Computed properties of K3Ag2AuAs2 (P21/m)

This crystal was modelled from K3Au3As2 (R-3m; itself a constructed crystal) by replacing 66.7% of the Au by Ag in an ordered pattern, then rearranging the Ag and Au atoms into a pattern of space group P21/m.

Structure relaxed by HSE06 in the program VASP. Relaxed separately: r2SCAN (VASP) and the machine-learned potential PET-OMat-S.

Computing times, on virtual CPUs of a shared AMD EPYC server
Method | k-points | One run
HSE06 (VASP) | 2×2×2 | 8.7 min on 16 CPUs
r2SCAN (VASP) | 4×4×3 | 3.6 min on 8 CPUs
PET-OMat-S | n/a | under 1 s on 1 CPU
One run is the wall time to compute the 16-atom cell from scratch, at fixed geometry with those k-points, plus any analysis of its bands, orbitals and charges, which differs between methods. Semilocal runs correct the energies, forces and stresses of HSE06 (VASP) for a coarse k-mesh, and a single run's time leaves them out.

The HSE06 k-mesh is coarse, which can put its gap about 0.1 eV off.

data_K3Ag2AuAs2
_symmetry_space_group_name_H-M 'P21/m'
_symmetry_Int_Tables_number 11
_cell_length_a 7.787
_cell_length_b 6.176
_cell_length_c 10.03
_cell_angle_alpha 90
_cell_angle_beta 109.23
_cell_angle_gamma 90
loop_
_atom_site_label
_atom_site_fract_x
_atom_site_fract_y
_atom_site_fract_z
K1 0.2376 0.25 0.2446
K2 0.0673 0.25 0.8373
K3 0.4292 0.25 0.656
As1 0.2421 0.75 0.0056
As2 0.7462 0.25 0.5007
Ag1 0.5 0 0
Au1 0 0 0.5
Ag2 0.7478 0.25 0.2461

Band gap (eV): HSE06 gives 1.68, r2SCAN gives 1.21
Formation energy (eV/atom): HSE06 gives −0.462, r2SCAN gives −0.498, PET-OMat-S gives −0.411
Volume per atom (Å³): HSE06 gives 28.47, r2SCAN gives 27.63, PET-OMat-S gives 28.99
Bulk modulus (GPa): PET-OMat-S gives 22
Harmonic-mean electron mass (m_e): r2SCAN gives 0.269
Harmonic-mean hole mass (m_e): r2SCAN gives 0.50

In HSE06 the gap is direct in this ordered cell.

At 0 K, PET-OMat-S finds no imaginary vibration in a supercell of 64 atoms. In HSE06 another ordering, of space group C2/m, lies 4 meV/atom lower.